Relaxed point defects in CsErS2 (R-3m)

Each is one defect in a periodic cell, named by the atoms that it adds and removes. Nearby atoms may have rearranged, and its site needn't be the most stable one. Unless it was free, the lattice is the bulk crystal's, which may come from another functional.

One S vacancy (Cs12Er12S23, charge +2), relaxed in r2SCAN:
47
Lattice="-8.0806 2.3327 -8.0474 -2.0202 -8.1643 -8.0474 -10.1008 1.1663 8.0474" pbc="T T T"
Cs -10.099 -5.829 -16.077
S -12.043 -4.705 -13.405
Er -10.087 -3.234 -12.244
S -6.109 -5.868 -10.635
S -8.139 -2.35 -10.632
S -12.058 -2.346 -10.638
Cs -4.061 -4.684 -8.066
Cs -16.169 -4.648 -8.078
Cs -6.088 -1.171 -8.065
Cs -10.075 -1.143 -8.059
Cs -12.149 -4.636 -7.95
Cs -8.061 -4.649 -7.944
S -8.067 -7.001 -5.468
S -14.164 -3.514 -5.46
S -10.098 -3.481 -5.467
S -6.047 -3.491 -5.454
S -12.223 -0.058 -5.542
S -18.255 -3.54 -5.386
S -8.079 0.091 -5.359
Er -10.349 1.027 -4.196
Er -5.828 1.047 -4.196
Er -14.081 -5.838 -4.004
Er -10.071 -5.813 -4.017
Er -6.052 -5.837 -4.012
Er -12.158 -2.38 -4.008
Er -16.188 -2.343 -4.01
Er -8.082 -2.317 -4.013
Er -4.039 -2.328 -3.995
Er -14.201 1.163 -4.01
S -12.112 -4.665 -2.563
S -8.063 -4.651 -2.575
S -14.168 -1.178 -2.579
S -2.014 -1.16 -2.569
S -10.108 -1.115 -2.593
S -6.044 -1.102 -2.588
S -16.159 2.341 -2.564
S -12.082 2.304 -2.593
Cs -12.114 0.006 -0.067
Cs -10.09 -3.513 -0.03
Cs -6.08 -3.507 -0.036
Cs -4.009 0.016 -0.012
Cs -8.075 -0.032 0.096
S -12.118 -2.235 2.504
S -14.056 1.125 2.505
S -8.106 -2.339 2.587
S -10.077 1.181 2.573
Er -10.08 -1.11 4.044

One Cs vacancy (Cs11Er12S24, charge -1), loosely relaxed in r2SCAN:
47
Lattice="-8.0806 2.3327 -8.0474 -2.0202 -8.1643 -8.0474 -10.1008 1.1663 8.0474" pbc="T T T"
Er -10.097 -3.512 -12.071
S -10.098 -5.832 -10.591
S -6.041 -5.839 -10.629
S -12.109 -2.311 -10.616
S -8.075 -2.316 -10.627
Cs -16.332 -4.668 -8.056
Cs -12.132 -4.635 -8.056
Cs -8.049 -4.649 -8.055
Cs -10.006 -1.013 -8.057
S -8.056 -6.995 -5.506
S -14.159 -3.497 -5.498
S -10.083 -3.479 -5.506
S -6.045 -3.495 -5.478
S -12.114 -0.001 -5.468
S -4.026 -7.004 -5.435
S -18.187 -3.507 -5.435
S -8.08 0.01 -5.433
Er -14.123 -5.838 -4.04
Er -10.099 -5.83 -4.047
Er -6.04 -5.843 -4.029
Er -12.119 -2.352 -4.036
Er -16.171 -2.34 -4.03
Er -8.075 -2.315 -4.028
Er -4.017 -2.321 -4.034
Er -14.15 1.176 -4.037
Er -10.091 1.172 -4.016
Er -6.067 1.17 -4.023
S -12.113 -4.676 -2.63
S -8.073 -4.663 -2.593
S -14.143 -1.168 -2.583
S -10.11 -1.182 -2.561
S -6.034 -1.171 -2.566
S -2.001 -1.156 -2.625
S -16.163 2.341 -2.635
S -12.139 2.329 -2.556
Cs -14.065 -3.62 -0.01
Cs -10.187 -3.649 -0.007
Cs -6.054 -3.498 -0.006
Cs -12.143 -0.016 -0.007
Cs -8.058 -0.028 -0.009
Cs -3.859 0.002 -0.008
Cs -16.226 0.124 -0.008
S -10.09 1.167 2.53
S -12.116 -2.35 2.562
S -8.086 -2.349 2.551
S -14.151 1.177 2.563
Er -10.098 -1.155 4.01

One Er vacancy (Cs12Er11S24, charge -3), relaxed in r2SCAN:
47
Lattice="-8.0806 2.3327 -8.0474 -2.0202 -8.1643 -8.0474 -10.1008 1.1663 8.0474" pbc="T T T"
Er -10.094 -3.503 -12.077
S -10.101 -5.835 -10.597
S -6.099 -5.829 -10.634
S -8.092 -2.373 -10.632
S -12.064 -2.335 -10.617
Cs -16.199 -4.655 -8.156
Cs -10.053 -1.079 -8.054
Cs -4.139 -4.664 -8.047
Cs -6.106 -1.261 -8.047
Cs -14.018 -1.1 -8.027
Cs -12.08 -4.685 -7.945
Cs -8.146 -4.708 -7.938
S -7.876 -7.098 -5.562
S -10.08 -3.279 -5.562
S -3.998 -7.009 -5.464
S -18.179 -3.505 -5.513
S -14.162 -3.496 -5.524
S -6.059 -3.505 -5.459
S -8.066 0.035 -5.467
S -12.099 0.008 -5.431
Er -14.06 -5.831 -4.055
Er -6.139 -5.843 -3.999
Er -12.078 -2.405 -4.029
Er -8.123 -2.404 -4
Er -16.17 -2.342 -4.034
Er -4.039 -2.336 -4.027
Er -14.175 1.232 -4.028
Er -10.095 1.162 -4.02
Er -6.059 1.164 -4.028
S -14.162 -1.183 -2.63
S -2.02 -1.17 -2.594
S -6.031 -1.124 -2.568
S -12.323 -4.571 -2.495
S -7.873 -4.55 -2.454
S -10.092 -1.151 -2.528
S -16.176 2.103 -2.497
S -12.097 2.323 -2.528
Cs -12.052 -6.963 -0.12
Cs -10.106 -3.547 -0.11
Cs -12.238 -0.073 -0.031
Cs -3.939 -0.01 -0.008
Cs -8.073 0.038 0.102
S -10.308 1.041 2.447
S -8.084 -2.357 2.525
S -12.149 -2.38 2.558
S -14.191 1.159 2.558
Er -10.056 -1.106 3.994

One Er vacancy (Cs12Er11S24, charge -2, atomic moments summing to 0.6 μB), relaxed in r2SCAN:
47
Lattice="-8.0806 2.3327 -8.0474 -2.0202 -8.1643 -8.0474 -10.1008 1.1663 8.0474" pbc="T T T"
Er -10.092 -3.512 -12.077
S -10.095 -5.832 -10.592
S -6.103 -5.827 -10.63
S -8.092 -2.371 -10.627
S -12.076 -2.34 -10.623
Cs -16.187 -4.659 -8.136
Cs -10.057 -1.089 -8.075
Cs -12.094 -4.68 -7.966
Cs -4.135 -4.666 -8.033
Cs -6.101 -1.251 -8.027
Cs -14.044 -1.111 -8.032
Cs -8.137 -4.709 -7.947
S -7.885 -7.101 -5.55
S -3.994 -7.013 -5.472
S -18.184 -3.508 -5.512
S -14.162 -3.483 -5.512
S -6.068 -3.507 -5.45
S -10.089 -3.287 -5.531
S -8.067 0.031 -5.475
S -12.084 0 -5.444
Er -6.101 -5.863 -4.019
Er -14.096 -5.808 -4.037
Er -12.108 -2.378 -4.009
Er -8.108 -2.362 -4
Er -16.183 -2.347 -4.041
Er -4.04 -2.338 -4.027
Er -14.152 1.204 -4.047
Er -10.078 1.171 -4.014
Er -6.065 1.171 -4.027
S -14.176 -1.174 -2.613
S -2.011 -1.166 -2.606
S -6.031 -1.127 -2.57
S -12.313 -4.569 -2.505
S -7.898 -4.568 -2.504
S -10.1 -1.148 -2.537
S -16.169 2.112 -2.523
S -12.099 2.31 -2.544
Cs -12.06 -6.963 -0.109
Cs -10.108 -3.538 -0.093
Cs -12.214 -0.063 -0.026
Cs -3.943 -0.007 -0.022
Cs -8.069 0.03 0.086
S -8.077 -2.362 2.53
S -10.282 1.059 2.496
S -12.147 -2.377 2.563
S -14.18 1.163 2.568
Er -10.068 -1.145 3.993

One interstitial Cs atom (Cs13Er12S24, charge +1), loosely relaxed in r2SCAN:
49
Lattice="-8.0806 2.3327 -8.0474 -2.0202 -8.1643 -8.0474 -10.1008 1.1663 8.0474" pbc="T T T"
Er -10.121 -3.534 -12.04
S -6.12 -5.851 -10.658
S -10.145 -5.857 -10.566
S -8.122 -2.374 -10.646
S -12.138 -2.336 -10.587
Cs -4.117 -5.391 -8.274
Cs -6.703 -0.877 -8.261
Cs -16.152 -4.704 -8.028
Cs -8.051 -4.652 -8.036
Cs -20.103 -4.612 -7.97
Cs -12.044 -4.487 -7.993
Cs -14.226 -1.216 -8.015
Cs -10.267 -1.166 -7.986
S -8.058 -6.985 -5.472
S -18.203 -3.512 -5.456
S -14.146 -3.511 -5.461
S -10.076 -3.485 -5.469
S -4.05 -7.036 -5.441
S -6.059 -3.498 -5.428
S -12.156 -0.021 -5.438
S -8.121 0.008 -5.447
Er -14.123 -5.829 -4.035
Er -10.058 -5.808 -4.022
Er -6.072 -5.82 -4.012
Er -16.184 -2.344 -4.029
Er -12.121 -2.349 -4.011
Er -8.075 -2.346 -4.011
Er -14.153 1.174 -4.011
Er -10.108 1.16 -4.036
Er -6.106 1.162 -3.997
Er -4.024 -2.323 -3.848
S -12.081 -4.675 -2.59
S -14.156 -1.175 -2.593
S -10.073 -1.202 -2.603
S -16.149 2.37 -2.59
S -12.136 2.376 -2.607
S -8.079 -4.661 -2.55
S -6.071 -1.178 -2.538
S -1.973 -1.137 -2.492
Cs -11.383 0.435 -0.228
Cs -10.134 -3.469 0.023
Cs -4.126 -0.15 0.064
Cs -7.895 -0.024 0.052
Cs -14.046 -1.128 0.624
S -8.092 -2.33 2.588
S -10.057 1.187 2.621
S -12.089 -2.359 2.674
S -14.147 1.203 2.666
Er -10.09 -1.156 4.017

One interstitial Er atom (Cs12Er13S24, charge +3), loosely relaxed in r2SCAN:
49
Lattice="-8.0806 2.3327 -8.0474 -2.0202 -8.1643 -8.0474 -10.1008 1.1663 8.0474" pbc="T T T"
Cs -10.102 -5.831 -16.064
Er -10.117 -3.604 -12.021
S -10.147 -5.857 -10.59
S -6.108 -5.801 -10.56
S -12.14 -2.405 -10.565
S -8.078 -2.391 -10.555
Cs -12.132 -4.658 -8.033
Cs -8.119 -4.69 -8.003
Cs -16.132 -4.618 -8.033
Cs -4.082 -4.645 -8.011
Cs -14.159 -1.177 -8.005
Cs -6.062 -1.212 -8.011
Cs -10.091 -1.146 -8.03
S -8.094 -6.992 -5.473
S -4.025 -6.986 -5.47
S -10.101 -3.513 -5.475
S -6.093 -3.517 -5.455
S -12.113 0.006 -5.515
S -8.062 0.006 -5.474
S -18.211 -3.518 -5.441
S -14.144 -3.478 -5.443
Er -12.078 -2.282 -4.076
Er -14.078 1.178 -4.075
Er -10.094 1.168 -4.086
Er -6.086 -5.881 -4.039
Er -9.983 -5.763 -3.958
Er -16.193 -2.349 -4.021
Er -8.137 -2.328 -4.041
Er -6.161 1.204 -3.974
Er -14.108 -5.461 -3.767
Er -4.372 -2.522 -3.792
S -2.021 -1.168 -2.865
S -8.042 -4.641 -2.56
S -14.154 -1.174 -2.642
S -10.087 -1.158 -2.614
S -12.107 2.34 -2.616
S -12.05 -4.591 -2.503
S -6.134 -1.146 -2.515
S -16.063 2.357 -2.505
Cs -12.128 -0.006 -0.521
Cs -10.043 -3.502 0.015
Cs -8.083 -0.014 0.016
Cs -4.018 0 0.018
S -12.129 -2.457 2.566
S -8.065 -2.344 2.603
Er -12.117 0 2.591
S -14.253 1.214 2.569
S -9.99 1.235 2.596
Er -9.765 -1.329 4.283

One interstitial Er atom (Cs12Er13S24, charge +2, atomic moments summing to 0.8 μB), loosely relaxed in r2SCAN:
49
Lattice="-8.0806 2.3327 -8.0474 -2.0202 -8.1643 -8.0474 -10.1008 1.1663 8.0474" pbc="T T T"
Cs -10.099 -5.832 -16.075
Er -10.119 -3.58 -12.027
S -10.162 -5.849 -10.583
S -12.149 -2.405 -10.557
S -8.075 -2.414 -10.55
S -6.157 -5.796 -10.544
Cs -12.127 -4.659 -8.026
Cs -8.132 -4.699 -8
Cs -16.14 -4.627 -8.032
Cs -4.071 -4.643 -8.011
Cs -14.157 -1.178 -7.999
Cs -10.098 -1.155 -8.031
Cs -6.075 -1.221 -8.007
S -8.072 -7 -5.464
S -4.026 -6.987 -5.471
S -14.143 -3.479 -5.459
S -10.091 -3.504 -5.465
S -6.094 -3.534 -5.451
S -12.119 0.001 -5.5
S -8.089 0.009 -5.472
S -18.215 -3.508 -5.439
Er -12.091 -2.309 -4.062
Er -14.092 1.173 -4.065
Er -10.1 1.171 -4.073
Er -6.082 -5.881 -4.028
Er -16.177 -2.367 -4.016
Er -8.121 -2.325 -4.039
Er -6.16 1.206 -3.97
Er -9.99 -5.767 -3.946
Er -14.123 -5.507 -3.765
Er -4.308 -2.514 -3.827
S -2.007 -1.165 -2.862
S -8.028 -4.63 -2.551
S -14.162 -1.185 -2.639
S -10.074 -1.16 -2.614
S -12.114 2.337 -2.597
S -12.016 -4.587 -2.491
S -6.107 -1.157 -2.524
S -16.095 2.339 -2.519
Cs -12.14 -0.063 -0.569
Cs -10.052 -3.485 0.036
Cs -8.059 -0.022 0.013
Cs -4.014 -0.005 0.011
Er -12.097 0.14 2.506
S -12.119 -2.398 2.62
S -8.058 -2.36 2.601
S -14.32 1.231 2.568
S -9.9 1.251 2.581
Er -9.83 -1.351 4.246

S in place of one Cs atom (Cs11Er12S25, charge +1), relaxed in r2SCAN:
48
Lattice="-8.0806 2.3327 -8.0474 -2.0202 -8.1643 -8.0474 -10.1008 1.1663 8.0474" pbc="T T T"
Er -10.114 -3.542 -12.043
S -10.091 -5.832 -10.558
S -6.024 -5.822 -10.602
S -12.135 -2.316 -10.594
S -8.092 -2.27 -10.618
Cs -12.149 -4.642 -8.05
Cs -3.954 -4.821 -8.036
Cs -8.068 -4.67 -8.05
Cs -10.05 -1.083 -7.998
Cs -6.092 -1.116 -7.971
Cs -16.309 -4.685 -7.948
S -6.112 -3.551 -5.471
S -14.165 -3.414 -5.5
S -10.095 -3.408 -5.497
S -12.095 0.023 -5.476
S -8.159 -7.048 -5.363
S -4.067 -7.005 -5.378
S -18.19 -3.513 -5.399
S -8.065 0.015 -5.397
Er -14.109 -5.657 -4.1
Er -10.14 -5.659 -4.106
Er -4.217 -2.464 -4.089
Er -14.006 1.061 -4.08
Er -6.098 -5.893 -3.954
Er -16.202 -2.336 -3.982
Er -12.117 -2.287 -4.001
Er -8.098 -2.279 -3.968
Er -10.046 1.179 -3.978
Er -6.048 1.17 -3.982
S -8.127 -4.662 -2.567
S -12.123 -4.591 -2.648
S -14.155 -1.14 -2.555
S -10.111 -1.169 -2.524
S -6.003 -1.186 -2.532
S -1.737 -0.963 -2.465
S -12.192 2.295 -2.517
Cs -10.206 -3.674 0.014
Cs -6.089 -3.493 -0.019
Cs -12.143 -0.026 0.026
Cs -8.072 -0.021 0.019
Cs -3.936 0.047 0.079
S -12.173 -2.333 2.616
S -8.067 -2.319 2.605
S -10.107 1.17 2.58
S -14.07 1.109 2.711
Er -10.121 -1.265 3.882
S -8.397 0.212 5.591
S -10.117 0.278 6.774

S in place of one Cs atom (Cs11Er12S25, charge -1), relaxed in r2SCAN:
48
Lattice="-8.0806 2.3327 -8.0474 -2.0202 -8.1643 -8.0474 -10.1008 1.1663 8.0474" pbc="T T T"
Er -10.214 -3.501 -12.038
S -6.107 -5.822 -10.691
S -8.094 -2.379 -10.685
S -10.123 -5.845 -10.583
S -12.158 -2.318 -10.592
Cs -16.183 -4.667 -8.089
Cs -12.157 -4.667 -8.057
Cs -8.016 -4.631 -8.077
Cs -9.999 -1.003 -8.062
S -19.27 -4.088 -7.333
S -8.082 -7.002 -5.536
S -18.356 -3.608 -5.507
S -14.181 -3.489 -5.512
S -10.103 -3.49 -5.537
S -6.061 -3.507 -5.504
S -12.138 -0.016 -5.496
S -4.114 -7.012 -5.365
S -8.13 -0.054 -5.372
Er -14.155 -5.843 -4.06
Er -10.134 -5.849 -4.06
Er -12.122 -2.37 -4.058
Er -14.164 1.186 -4.059
Er -6.111 -5.838 -4.03
Er -8.104 -2.373 -4.034
Er -16.105 -2.299 -4.023
Er -4.056 -2.339 -4.046
Er -6.119 1.058 -3.984
Er -10.131 1.153 -4.01
S -12.135 -4.685 -2.686
S -8.12 -4.688 -2.596
S -14.175 -1.185 -2.599
S -10.151 -1.194 -2.583
S -2.024 -1.167 -2.648
S -12.172 2.303 -2.569
S -6.066 -1.209 -2.535
Cs -13.957 -3.786 -0.003
Cs -10.09 -3.489 -0.044
Cs -6.074 -3.511 -0.01
Cs -12.222 -0.059 -0.011
Cs -8.097 -0.025 -0.011
Cs -3.854 0.007 -0.009
Cs -16.309 0.28 0.003
S -8.086 -2.368 2.539
S -10.14 1.139 2.51
S -12.16 -2.373 2.573
S -14.193 1.154 2.571
Er -10.117 -1.178 3.993
S -8.101 -0.005 5.362

S in place of one Cs atom (Cs11Er12S25, charge -3), relaxed in r2SCAN:
48
Lattice="-8.0806 2.3327 -8.0474 -2.0202 -8.1643 -8.0474 -10.1008 1.1663 8.0474" pbc="T T T"
S -12.149 -4.658 -13.277
Er -10.097 -3.511 -11.999
S -5.992 -5.855 -10.607
S -12.104 -2.266 -10.561
S -8.065 -2.261 -10.602
S -10.103 -5.832 -10.48
Cs -7.966 -4.598 -8.051
Cs -9.848 -0.739 -8.053
Cs -16.655 -4.677 -8.047
Cs -12.171 -4.579 -8.047
S -8 -6.985 -5.546
S -14.211 -3.476 -5.54
S -6.074 -3.508 -5.467
S -10.044 -3.432 -5.545
S -12.078 0.026 -5.496
S -18.169 -3.496 -5.245
S -8.09 -0.027 -5.233
Er -14.129 -5.837 -4.103
Er -10.106 -5.834 -4.122
Er -12.126 -2.325 -4.084
Er -4.048 -2.334 -4.062
Er -14.136 1.157 -4.083
Er -6.065 -5.822 -3.967
Er -16.16 -2.332 -3.989
Er -8.074 -2.338 -3.969
Er -6.071 1.17 -3.95
Er -10.1 1.166 -3.932
S -12.113 -4.636 -2.82
S -2.034 -1.174 -2.811
S -8.128 -4.691 -2.558
S -14.13 -1.161 -2.587
S -10.156 -1.235 -2.506
S -5.992 -1.186 -2.508
S -12.204 2.318 -2.504
S -12.122 -6.994 -0.001
Cs -13.932 -3.86 -0.002
Cs -10.36 -3.927 0.002
Cs -6.06 -3.5 -0.004
Cs -12.236 -0.069 -0.002
Cs -8.033 -0.089 -0.004
Cs -3.542 0.009 -0.006
Cs -16.369 0.367 -0.001
S -10.1 1.163 2.427
S -8.094 -2.4 2.51
S -12.139 -2.402 2.555
S -14.207 1.187 2.555
Er -10.102 -1.159 3.947
S -8.052 -0.008 5.225

S in place of one Cs atom (Cs11Er12S25, charge -2, atomic moments summing to 0.6 μB), relaxed in r2SCAN:
48
Lattice="-8.0806 2.3327 -8.0474 -2.0202 -8.1643 -8.0474 -10.1008 1.1663 8.0474" pbc="T T T"
S -12.13 -4.668 -13.337
Er -10.097 -3.501 -12.01
S -6.009 -5.849 -10.61
S -12.109 -2.277 -10.579
S -8.069 -2.279 -10.605
S -10.102 -5.831 -10.522
Cs -16.528 -4.672 -8.05
Cs -12.158 -4.601 -8.048
Cs -7.998 -4.617 -8.05
Cs -9.917 -0.85 -8.05
S -8.013 -6.991 -5.531
S -14.198 -3.478 -5.521
S -6.061 -3.5 -5.471
S -10.059 -3.443 -5.529
S -12.093 0.015 -5.477
S -18.186 -3.505 -5.308
S -8.089 -0.008 -5.293
Er -14.137 -5.833 -4.091
Er -10.099 -5.831 -4.108
Er -12.127 -2.335 -4.066
Er -4.036 -2.329 -4.055
Er -14.145 1.162 -4.066
Er -6.056 -5.828 -3.986
Er -16.171 -2.337 -3.996
Er -8.073 -2.329 -3.987
Er -6.064 1.167 -3.962
Er -10.105 1.163 -3.944
S -12.114 -4.657 -2.76
S -2.017 -1.164 -2.748
S -8.111 -4.681 -2.577
S -14.142 -1.166 -2.584
S -10.141 -1.225 -2.521
S -6.005 -1.185 -2.527
S -12.19 2.326 -2.52
Cs -13.984 -3.769 -0.002
Cs -10.289 -3.814 -0.001
Cs -6.06 -3.5 -0.003
Cs -8.044 -0.065 -0.003
Cs -12.203 -0.049 -0.003
Cs -3.675 0.002 -0.002
Cs -16.316 0.272 0
S -8.09 -2.39 2.527
S -10.101 1.163 2.469
S -12.135 -2.384 2.557
S -14.191 1.182 2.558
Er -10.102 -1.165 3.958
S -8.07 0.001 5.286
S -10.1 1.167 8.046

S in place of one Er atom (Cs12Er11S25, charge +1), loosely relaxed in r2SCAN:
48
Lattice="-8.0806 2.3327 -8.0474 -2.0202 -8.1643 -8.0474 -10.1008 1.1663 8.0474" pbc="T T T"
Er -10.116 -3.542 -12.088
S -10.11 -5.841 -10.635
S -6.096 -5.828 -10.604
S -12.083 -2.327 -10.619
S -8.07 -2.335 -10.606
Cs -14.135 -1.191 -8.052
Cs -2.041 -8.139 -8.033
Cs -12.118 -4.669 -8.045
Cs -8.11 -4.655 -8.04
Cs -16.161 -4.648 -8.043
Cs -4.057 -4.64 -8.034
Cs -10.113 -1.169 -8.022
Cs -6.057 -1.128 -8.008
S -4.102 -6.995 -5.468
S -18.185 -3.504 -5.47
S -14.146 -3.53 -5.46
S -10.102 -3.519 -5.504
S -6.054 -3.52 -5.478
S -12.138 -0.003 -5.491
S -8.084 -0.009 -5.474
S -8.398 -6.951 -5.341
S -10.066 -6.309 -4.164
Er -12.058 -2.468 -4.018
Er -16.162 -2.359 -4.031
Er -8.122 -2.419 -4.043
Er -4.046 -2.313 -4.03
Er -14.064 1.005 -4.021
Er -10.103 1.145 -4.039
Er -6.07 1.14 -4.042
Er -14.156 -5.761 -3.9
Er -6.032 -5.756 -3.916
S -8.015 -4.683 -2.557
S -14.156 -1.161 -2.551
S -10.107 -1.181 -2.592
S -6.049 -1.178 -2.599
S -1.984 -1.181 -2.592
S -12.16 2.323 -2.603
S -12.22 -4.661 -2.512
Cs -10.092 -3.559 -0.071
Cs -8.075 -0.079 -0.105
Cs -12.054 0.008 -0.017
Cs -4.073 0.008 -0.017
S -12.106 -2.327 2.551
S -8.081 -2.336 2.593
S -14.07 1.169 2.573
S -9.791 1.206 2.714
Er -10.164 -1.304 4.017
S -8.076 0.193 5.304

S in place of one Er atom (Cs12Er11S25, charge -1), loosely relaxed in r2SCAN:
48
Lattice="-8.0806 2.3327 -8.0474 -2.0202 -8.1643 -8.0474 -10.1008 1.1663 8.0474" pbc="T T T"
Er -10.091 -3.501 -12.09
S -10.101 -5.838 -10.625
S -6.163 -5.801 -10.572
S -12.042 -2.309 -10.637
S -8.09 -2.344 -10.593
Cs -16.186 -4.656 -8.125
Cs -12.182 -4.614 -8.149
Cs -10.064 -1.163 -8.054
Cs -8.133 -4.713 -7.97
Cs -4.147 -4.643 -7.952
Cs -6.062 -1.212 -7.995
Cs -14.053 -1.109 -7.985
S -7.737 -7.157 -5.583
S -10.307 -3.611 -5.472
S -18.176 -3.511 -5.487
S -3.969 -7.023 -5.448
S -14.187 -3.474 -5.436
S -6.072 -3.484 -5.417
S -12.085 -0.095 -5.411
S -8.085 -0.077 -5.438
S -10.318 -5.746 -5.332
Er -6.081 -5.843 -3.986
Er -16.202 -2.317 -4.017
Er -3.982 -2.32 -4.028
Er -10.101 1.123 -4.02
Er -14.15 1.219 -4.007
Er -6.07 1.171 -4.038
Er -14.204 -5.712 -3.88
Er -12.243 -2.356 -3.859
Er -7.982 -2.388 -3.849
S -1.979 -1.158 -2.591
S -7.862 -4.585 -2.458
S -14.208 -1.151 -2.541
S -10.083 -1.203 -2.541
S -6.012 -1.128 -2.546
S -16.149 2.145 -2.513
S -12.089 2.297 -2.54
S -12.368 -4.558 -2.418
Cs -12.037 -6.988 -0.076
Cs -10.088 -3.571 -0.079
Cs -3.882 -0.065 -0.001
Cs -12.142 -0.031 -0.028
Cs -8.056 0.043 0.058
S -10.188 1.382 2.537
S -12.073 -2.296 2.57
S -8.096 -2.323 2.565
S -14.116 1.186 2.592
Er -10.009 -1.194 4.127

S in place of one Er atom (Cs12Er11S25, charge -3), loosely relaxed in r2SCAN:
48
Lattice="-8.0806 2.3327 -8.0474 -2.0202 -8.1643 -8.0474 -10.1008 1.1663 8.0474" pbc="T T T"
Er -10.062 -3.467 -12.057
S -10.05 -5.803 -10.579
S -6.039 -5.806 -10.632
S -12.024 -2.308 -10.577
S -8.043 -2.333 -10.629
Cs -16.121 -4.642 -8.094
Cs -4.185 -4.658 -7.961
Cs -12.011 -4.639 -7.961
Cs -6.124 -1.302 -7.96
Cs -13.992 -1.08 -8.002
Cs -10.011 -1.034 -8.041
Cs -8.101 -4.682 -7.921
S -7.795 -7.075 -5.549
S -18.146 -3.484 -5.491
S -14.086 -3.499 -5.512
S -10.023 -3.222 -5.545
S -3.959 -6.984 -5.434
S -6.034 -3.488 -5.4
S -12.048 0.039 -5.418
S -8.029 0.06 -5.435
S -11.39 -6.611 -4.641
Er -13.96 -5.788 -4.019
Er -6.1 -5.815 -3.956
Er -12.04 -2.368 -4.014
Er -8.082 -2.378 -3.957
Er -16.148 -2.329 -4.041
Er -4.001 -2.31 -4.011
Er -10.049 1.194 -4.002
Er -6.012 1.178 -4.008
Er -14.129 1.253 -4.013
S -14.17 -1.184 -2.698
S -1.964 -1.135 -2.608
S -10.056 -1.114 -2.508
S -5.992 -1.097 -2.526
S -12.05 2.342 -2.507
S -7.856 -4.536 -2.423
S -12.337 -4.402 -2.339
S -16.037 2.009 -2.335
Cs -12.445 -0.186 -0.245
Cs -11.986 -6.924 -0.104
Cs -10.061 -3.484 -0.048
Cs -3.88 0.007 0.001
Cs -8.014 0.086 0.099
S -10.721 0.827 2.024
S -8.053 -2.291 2.535
S -12.129 -2.366 2.588
S -14.175 1.17 2.588
Er -9.977 -1.045 4.027

S in place of one Er atom (Cs12Er11S25, charge -5), relaxed in r2SCAN:
48
Lattice="-8.0806 2.3327 -8.0474 -2.0202 -8.1643 -8.0474 -10.1008 1.1663 8.0474" pbc="T T T"
S -11.935 -4.658 -13.473
Er -10.038 -3.425 -12.057
S -10.122 -5.794 -10.558
S -6.142 -5.808 -10.605
S -11.995 -2.25 -10.565
S -8.073 -2.334 -10.622
Cs -16.124 -4.634 -8.071
Cs -9.992 -1.017 -8.069
Cs -4.196 -4.728 -7.996
Cs -14.017 -1.046 -7.98
Cs -8.199 -4.703 -7.906
Cs -12.065 -4.615 -7.921
Cs -6.23 -1.541 -7.869
S -7.297 -6.984 -5.827
S -18.182 -3.498 -5.488
S -14.165 -3.429 -5.523
S -10.06 -3.197 -5.545
S -8.095 0.05 -5.407
S -12.109 0.064 -5.412
S -6.02 -3.476 -5.329
Er -14.153 -5.764 -4.106
Er -14.344 1.523 -4.069
Er -6.018 -5.801 -3.972
Er -16.191 -2.277 -4.018
Er -12.121 -2.347 -4.02
Er -3.977 -2.282 -4.02
Er -10.13 1.207 -4
Er -6.101 1.19 -3.974
Er -8.126 -2.382 -3.925
S -14.194 -1.177 -2.704
S -1.922 -1.093 -2.656
S -12.366 -4.536 -2.502
S -10.118 -1.115 -2.487
S -6.033 -1.097 -2.503
S -12.103 2.397 -2.523
S -7.846 -4.537 -2.419
S -16.08 1.795 -1.98
Cs -12.533 -0.092 -0.185
Cs -11.998 -6.92 -0.103
Cs -10.135 -3.514 -0.084
Cs -3.766 -0.12 -0.128
Cs -8.107 0.115 0.199
S -10.852 1.118 2.138
S -8.106 -2.424 2.491
S -12.155 -2.333 2.547
S -14.331 1.18 2.589
S -8.06 0.911 3.358
Er -9.838 -0.805 3.941

S in place of one Er atom (Cs12Er11S25, charge -2, atomic moments summing to 0.6 μB), loosely relaxed in r2SCAN:
48
Lattice="-8.0806 2.3327 -8.0474 -2.0202 -8.1643 -8.0474 -10.1008 1.1663 8.0474" pbc="T T T"
Er -10.087 -3.515 -12.072
S -10.094 -5.84 -10.598
S -6.116 -5.827 -10.596
S -8.081 -2.382 -10.6
S -12.04 -2.316 -10.624
Cs -16.187 -4.661 -8.129
Cs -12.196 -4.605 -8.098
Cs -10.05 -1.099 -8.064
Cs -4.152 -4.659 -7.978
Cs -6.081 -1.258 -8.001
Cs -14.031 -1.093 -7.987
Cs -8.152 -4.734 -7.917
S -7.767 -7.153 -5.551
S -18.162 -3.511 -5.486
S -14.149 -3.496 -5.463
S -10.084 -3.313 -5.515
S -3.978 -7.017 -5.448
S -10.555 -5.566 -5.399
S -6.051 -3.502 -5.412
S -12.081 -0.05 -5.403
S -8.068 -0.03 -5.432
Er -6.096 -5.85 -3.975
Er -16.172 -2.342 -4.014
Er -4.004 -2.326 -4.015
Er -10.088 1.145 -4.005
Er -14.155 1.215 -4.003
Er -6.059 1.166 -4.017
Er -14.132 -5.772 -3.945
Er -12.158 -2.375 -3.915
Er -8.018 -2.391 -3.881
S -14.174 -1.178 -2.576
S -1.995 -1.169 -2.575
S -10.076 -1.167 -2.513
S -6.005 -1.118 -2.534
S -16.156 2.109 -2.482
S -12.093 2.297 -2.525
S -12.349 -4.56 -2.429
S -7.853 -4.573 -2.435
Cs -12.035 -6.975 -0.08
Cs -10.087 -3.553 -0.074
Cs -12.209 -0.068 -0.036
Cs -3.905 -0.036 0.009
Cs -8.061 0.078 0.129
S -10.305 1.072 2.494
S -8.079 -2.353 2.567
S -12.106 -2.346 2.585
S -14.148 1.173 2.59
Er -10.019 -1.18 4.095
